Relaxed surfaces of CaAlTiN3 (Cc)

Miller indices refer to the conventional cell with roughly a = 10.2 Å, b = 5.9 Å, c = 5.2 Å, beta = 90.0°. A slab's termination, or an adsorbate's site, needn't be the most stable one. Unless it was free, the lattice is the bulk crystal's, which may come from another functional.

A (110) slab (6 Al, 6 Ca, 18 N and 6 Ti atoms), relaxed in PBEsol with the first 12 atoms held:
36
Lattice="5.1442 0 0 0.0007 5.9119 0 0 0 28.6763" pbc="T T F"
Al 0.148 1 12.633
N 2.009 1.318 12.618
Ca 2.572 4.936 12.684
N 5.049 5.056 12.936
N 4.581 2.101 13.981
Al 2.72 1.928 14.247
Ti 0.121 3.831 14.362
N 2.021 3.658 14.619
N 2.477 0.732 15.699
Ca 5.143 0.889 15.929
Ti 2.693 4.794 16.039
N 4.593 4.485 16.059
Ca 2.601 1.918 7.429
N 2.04 4.108 7.532
Al 0.297 3.849 7.837
N 4.916 2.102 7.868
N 4.574 5.049 8.908
Al 2.708 4.845 9.083
Ti 0.112 0.886 9.234
N 2.03 0.73 9.45
N 2.483 3.715 10.64
Ti 2.689 1.854 10.896
Ca 5.123 3.854 10.868
N 4.591 1.537 10.961
Al 0.144 3.935 17.725
N 2.001 4.237 17.73
Ca 2.558 1.946 17.798
N 5.061 2.076 18.087
N 4.576 5.015 19.112
Al 2.717 4.827 19.341
Ti 0.102 0.85 19.506
N 2.024 0.629 19.771
N 2.447 3.512 20.7
Ca 5.132 3.769 20.952
Ti 2.727 1.76 21.112
N 4.561 1.535 21.166

A (010) slab (8 Al, 8 Ca, 24 N and 8 Ti atoms), relaxed in PBEsol:
48
Lattice="5.1442 0 0 0.0015 10.2518 0 0 0 25.2299" pbc="T T F"
N 4.585 1.995 7.565
N 4.478 8.203 7.598
Ti 2.73 8.494 7.727
Ca 2.635 5.109 7.844
Al 2.901 1.687 8.053
N 4.982 5.106 8.202
N 2.466 10.213 8.45
Ca 0.053 10.216 8.58
Ti 0.102 3.323 8.682
Al 0.099 6.882 8.708
N 2.037 3.096 8.816
N 2 7.146 8.822
N 4.567 7.168 10.448
N 4.575 3.049 10.519
Al 2.715 6.86 10.578
Ti 2.695 3.346 10.65
Ca 2.585 10.235 10.866
N 5.054 10.223 11.074
N 2.476 5.115 11.257
Ca 5.141 5.134 11.502
Al 0.139 1.752 11.683
Ti 0.115 8.436 11.655
N 1.996 2.039 11.83
N 2.01 8.144 11.776
N 4.568 2.039 13.4
Al 2.712 1.752 13.547
N 4.583 8.144 13.454
Ti 2.687 8.436 13.575
Ca 2.569 5.134 13.728
N 5.048 5.115 13.973
N 2.482 10.223 14.156
Ca 0.013 10.235 14.364
Ti 0.123 3.346 14.58
N 2.003 3.049 14.711
Al 0.143 6.86 14.651
N 1.995 7.168 14.782
N 4.61 3.096 16.414
N 4.572 7.146 16.408
Ti 2.675 3.323 16.548
Al 2.671 6.882 16.522
Ca 2.625 10.216 16.65
N 5.038 10.213 16.779
N 2.41 5.106 17.028
Al 0.329 1.687 17.177
Ca 0.063 5.109 17.386
Ti 0.157 8.494 17.503
N 1.906 8.203 17.632
N 2.012 1.995 17.665

A (100) slab (4 Al, 4 Ca, 12 N and 4 Ti atoms), relaxed in PBEsol with the first 10 atoms held:
24
Lattice="5.1442 0 0 0 5.891 0 0 0 23.5328" pbc="T T F"
N 4.593 0.83 9.582
N 2.021 5.061 9.582
N 2.009 2.159 10.614
N 4.581 3.732 10.614
Al 0.148 2.014 10.897
Al 2.72 3.877 10.897
Ca 2.571 1.074 12.636
Ca 5.143 4.817 12.636
N 5.049 1.352 12.657
N 2.477 4.539 12.657
Ca 5.131 1.837 7.464
Ca 2.559 4.054 7.464
N 2.464 1.699 7.59
N 5.036 4.192 7.59
Ti 2.691 0.986 9.254
Ti 0.119 4.905 9.254
Ti 0.105 1.976 14.413
Ti 2.677 3.915 14.413
N 2.014 2.109 14.702
N 4.586 3.782 14.702
Al 2.765 0.799 15.706
Al 0.193 5.092 15.706
N 4.551 0.809 15.802
N 1.979 5.082 15.802

A (310) slab (8 Al, 8 Ca, 24 N and 8 Ti atoms), relaxed in PBEsol with the first 24 atoms held:
48
Lattice="5.1442 0 0 0.0007 10.2156 0 0 0 25.2838" pbc="T T F"
N 2.478 1.391 10.471
N 2.011 5.453 10.466
Ca 0.001 1.642 10.592
Al 0.15 5.186 10.638
Ti 0.122 8.502 10.72
N 2.022 8.481 11.029
N 4.583 6.813 11.255
Al 2.722 6.797 11.572
Ca 2.573 3.5 11.67
Ti 2.694 10.175 11.69
N 5.05 3.73 11.828
N 4.594 9.917 11.862
N 2.01 0.334 13.422
N 2.478 6.486 13.427
Ca 0.001 6.737 13.548
Al 0.149 0.066 13.594
Ti 0.122 3.382 13.676
N 2.022 3.361 13.985
N 4.582 1.693 14.211
Al 2.721 1.677 14.528
Ti 2.694 5.055 14.646
Ca 2.573 8.596 14.626
N 4.594 4.797 14.818
N 5.05 8.826 14.784
N 2.032 0.255 7.548
N 2.391 6.482 7.623
Ca 0.024 6.788 7.632
Ti 0.162 3.36 7.81
Al 0.322 0.141 7.963
N 1.925 3.316 8.133
N 4.567 1.727 8.301
Al 2.683 1.615 8.563
Ti 2.65 5.069 8.713
Ca 2.594 8.584 8.653
N 4.64 4.794 8.835
N 4.996 8.797 8.835
N 2.486 1.272 16.411
N 1.999 5.362 16.428
Ca 5.133 1.61 16.526
Al 0.11 5.043 16.638
Ti 0.099 8.481 16.654
N 2.044 8.455 16.945
Al 2.822 6.812 17.096
N 4.604 6.772 17.11
N 4.957 3.542 17.613
Ti 2.747 10.104 17.599
Ca 2.601 3.462 17.67
N 4.525 9.888 17.723
